Relaxed surfaces of SnZr3O8 (P1)

Miller indices refer to the conventional cell with roughly a = 5.1 Å, b = 5.2 Å, c = 5.3 Å, alpha = 90.0°, beta = 98.5°, gamma = 90.0°. A slab's termination, or an adsorbate's site, needn't be the most stable one. Unless it was free, the lattice is the bulk crystal's, which may come from another functional.

A (11-1) slab (32 O, 4 Sn and 12 Zr atoms), relaxed in r2SCAN with the first 21 atoms held:
48
Lattice="7.0227 0 0 3.4601 6.5311 0 0 0 26.7163" pbc="T T F"
O 8.103 2.773 11.096
O 6.958 5.816 11.211
Zr 3.229 1.681 11.583
Sn 8.6 4.697 11.708
O 9.947 6.212 11.746
O 3.399 3.685 11.868
Zr 4.857 5.213 11.931
Zr 6.584 1.689 12.135
O 1.637 0.714 12.624
O 6.063 3.733 12.728
O 4.638 1.251 13.011
O 8.466 4.436 13.705
O 4.395 5.233 14.199
O 6.812 1.745 14.314
Zr 6.544 4.141 14.686
Sn 1.432 0.626 14.811
O 2.778 2.14 14.848
Zr 4.712 1.142 15.034
O 6.714 6.145 14.971
Zr 2.875 4.149 15.237
O 4.952 3.174 15.726
O 5.224 5.874 7.501
O 4.762 0.352 7.987
O 3.489 3.35 8.139
Zr 3.515 5.72 8.434
O 6.641 3.685 8.455
O 7.132 1.257 8.616
Sn 5.192 2.227 8.602
Zr 6.698 5.773 8.91
Zr 1.53 2.767 8.963
O 8.75 4.785 9.488
O 2.704 1.239 9.639
O 4.749 5.333 9.914
O 5.159 2.01 10.587
O 9.401 6.201 15.782
O 7.918 3.678 16.158
O 1.271 0.429 16.79
O 4.314 1.072 17.22
O 3.121 4.322 17.341
Zr 6.347 0.003 17.879
Sn 4.575 2.985 17.898
Zr 8.023 3.558 18.147
O 5.951 4.49 18.119
Zr 2.575 0.054 18.312
O 6.441 2.073 18.361
O 2.633 2.272 18.807
O 8.173 5.505 18.754
O 4.307 6.391 19.21

A (1-11) slab (32 O, 4 Sn and 12 Zr atoms), relaxed in r2SCAN with the first 20 atoms held:
48
Lattice="7.1516 0 0 3.0504 6.7855 0 0 0 25.9388" pbc="T T F"
O 9.186 4.83 10.715
O 6.043 4.122 10.854
Zr 4.063 4.946 11.309
Zr 2.328 1.428 11.535
Zr 5.707 1.826 11.606
O 3.887 2.785 11.622
Sn 7.454 5.428 11.562
O 7.667 2.098 12.147
O 5.627 6.272 12.448
O 5.578 0.045 12.574
O 7.742 4.547 13.365
O 3.592 4.913 13.392
O 5.641 2.581 13.648
O 2.498 1.874 13.786
Zr 7.67 2.697 14.241
Sn 3.909 3.179 14.495
Zr 8.985 5.965 14.468
Zr 5.212 6.363 14.539
O 0.342 0.536 14.555
O 7.172 6.635 15.079
O 4.801 2.247 7.506
O 7.784 2.737 7.741
O 2.616 0.23 7.843
O 9.528 6.372 8.046
Zr 4.518 0.474 8.42
Sn 0.879 0.856 8.562
Zr 5.894 3.518 8.583
O 7.372 5.065 8.626
Zr 2.035 4.131 8.714
O 4.063 4.332 9.194
O 6.157 1.755 9.629
O 2.06 2.281 9.72
O 4.12 0.391 10.523
O 4.142 6.784 10.459
O 2.063 4.012 15.428
O 5.062 4.594 15.577
O 4.087 2.311 16.311
O 7.097 2.741 16.275
O 2.074 0.295 16.735
O 9.199 6.384 16.735
Zr 4.16 0.418 17.094
Sn 7.445 1.078 17.374
Zr 5.338 3.701 17.418
Zr 8.879 4.054 17.464
O 7.043 5.07 17.798
O 3.615 4.361 18.146
O 5.565 1.66 18.215
O 1.383 2.371 18.455
